Relaxed crystal structures

Na3H5Se4O16 (P-1), relaxed in r2SCAN:
{"group": "P-1", "cell": {"a": 5.839, "b": 7.257, "c": 8.929, "alpha": 105.02, "beta": 91.78, "gamma": 105.64}, "sites": [["Na", "1a", 0, 0, 0], ["Na", "2i", 0.1947, 0.3717, 0.4194], ["H", "1d", 0.5, 0, 0], ["H", "2i", 0.1469, 0.3878, 0.884], ["H", "2i", 0.4075, 0.1245, 0.6387], ["Se", "2i", 0.2073, 0.8581, 0.3418], ["Se", "2i", 0.3318, 0.6735, 0.8251], ["O", "2i", 0.0298, 0.8309, 0.188], ["O", "2i", 0.108, 0.7593, 0.8018], ["O", "2i", 0.1187, 0.6772, 0.4208], ["O", "2i", 0.2583, 0.0791, 0.4644], ["O", "2i", 0.2614, 0.5206, 0.9439], ["O", "2i", 0.4231, 0.5595, 0.6686], ["O", "2i", 0.4388, 0.1431, 0.0674], ["O", "2i", 0.4745, 0.8473, 0.2687]]}

NaLaHf2O6 (Pmn21), relaxed in r2SCAN:
{"group": "Pmn2_1", "cell": {"a": 8.082, "b": 5.781, "c": 5.658}, "sites": [["La", "2a", 0, 0.7988, 0.99], ["Na", "2a", 0, 0.2694, 0.5035], ["Hf", "4b", 0.2508, 0.7423, 0.4992], ["O", "2a", 0, 0.2239, 0.0793], ["O", "2a", 0, 0.727, 0.4072], ["O", "4b", 0.2085, 0.0344, 0.7166], ["O", "4b", 0.2015, 0.5497, 0.8016]]}

NaLiAl2O4 (P2/m), relaxed in r2SCAN:
{"group": "P2/m", "cell": {"a": 4.918, "b": 2.838, "c": 5.309, "beta": 108.15}, "sites": [["Al", "1a", 0, 0, 0], ["Al", "1e", 0.5, 0.5, 0], ["Na", "1f", 0, 0.5, 0.5], ["Li", "1g", 0.5, 0, 0.5], ["O", "2m", 0.73, 0, 0.1969], ["O", "2n", 0.2381, 0.5, 0.2023]]}

NaLiBe3O4 (P-1), relaxed in r2SCAN:
{"group": "P-1", "cell": {"a": 5.136, "b": 6.601, "c": 8.713, "alpha": 84.1, "beta": 76.89, "gamma": 79.72}, "sites": [["Na", "2i", 0.0116, 0.1367, 0.129], ["Na", "2i", 0.0224, 0.3866, 0.3758], ["Li", "2i", 0.5173, 0.6708, 0.892], ["Li", "2i", 0.7724, 0.8313, 0.3539], ["Be", "2i", 0.5609, 0.9548, 0.118], ["Be", "2i", 0.5777, 0.2113, 0.3645], ["Be", "2i", 0.5374, 0.4429, 0.621], ["Be", "2i", 0.8397, 0.5553, 0.1026], ["Be", "2i", 0.8222, 0.0572, 0.6029], ["Be", "2i", 0.8363, 0.2819, 0.8533], ["O", "2i", 0.5909, 0.925, 0.7172], ["O", "2i", 0.6502, 0.1305, 0.9665], ["O", "2i", 0.6678, 0.4198, 0.24], ["O", "2i", 0.6144, 0.6484, 0.4976], ["O", "2i", 0.1757, 0.4901, 0.0787], ["O", "2i", 0.2043, 0.7128, 0.3292], ["O", "2i", 0.1502, 0.9258, 0.5898], ["O", "2i", 0.1725, 0.2066, 0.8599]]}

Na2Be5O6 (P-4m2), relaxed in r2SCAN:
{"group": "P-4m2", "cell": {"a": 4.741, "c": 4.918}, "sites": [["Na", "2g", 0, 0.5, 0.8056], ["Be", "1d", 0, 0, 0.5], ["Be", "4k", 0.2341, 0.5, 0.2778], ["O", "4j", 0.26, 0, 0.7083], ["O", "1b", 0.5, 0.5, 0], ["O", "1c", 0.5, 0.5, 0.5]]}

NaLiBe3O4 (I4/m), relaxed in r2SCAN:
{"group": "I4/m", "cell": {"a": 9.986, "c": 5.683}, "sites": [["Na", "2a", 0, 0, 0], ["Na", "2b", 0, 0, 0.5], ["Na", "4d", 0, 0.5, 0.25], ["Li", "8h", 0.2582, 0.1429, 0], ["Be", "8h", 0.7663, 0.5942, 0], ["Be", "16i", 0.2186, 0.9287, 0.2488], ["O", "8h", 0.3003, 0.8922, 0], ["O", "8h", 0.8086, 0.4334, 0], ["O", "16i", 0.1714, 0.0899, 0.2657]]}

NaLiBe3O4 (I41/a), relaxed in r2SCAN:
{"group": "I4_1/a", "origin": 2, "cell": {"a": 9.933, "c": 11.467}, "sites": [["Na", "16f", 0.7374, -0.0055, 0.8146], ["Li", "16f", 0.0119, 0.1077, 0.8143], ["Be", "16f", 0.0247, 0.0872, 0.0649], ["Be", "16f", 0.0388, 0.0795, 0.3078], ["Be", "16f", 0.0226, 0.0823, 0.5626], ["O", "16f", 0.0565, 0.9033, 0.8089], ["O", "16f", 0.0792, 0.9226, 0.0471], ["O", "16f", 0.081, 0.9093, 0.3262], ["O", "16f", 0.0437, 0.9143, 0.5687]]}

NaLiBe3O4 (C2/m), relaxed in r2SCAN:
{"group": "C2/m", "cell": {"a": 9.69, "b": 5.782, "c": 5.773, "beta": 88.2}, "sites": [["Na", "4e", 0.25, 0.25, 0], ["Li", "4i", 0.3385, 0, 0.6417], ["Be", "4i", 0.8313, 0, 0.6197], ["Be", "8j", 0.0772, 0.2434, 0.6395], ["O", "4i", 0.3379, 0, 0.2996], ["O", "4i", 0.8447, 0, 0.3069], ["O", "8j", 0.0858, 0.2288, 0.3321]]}
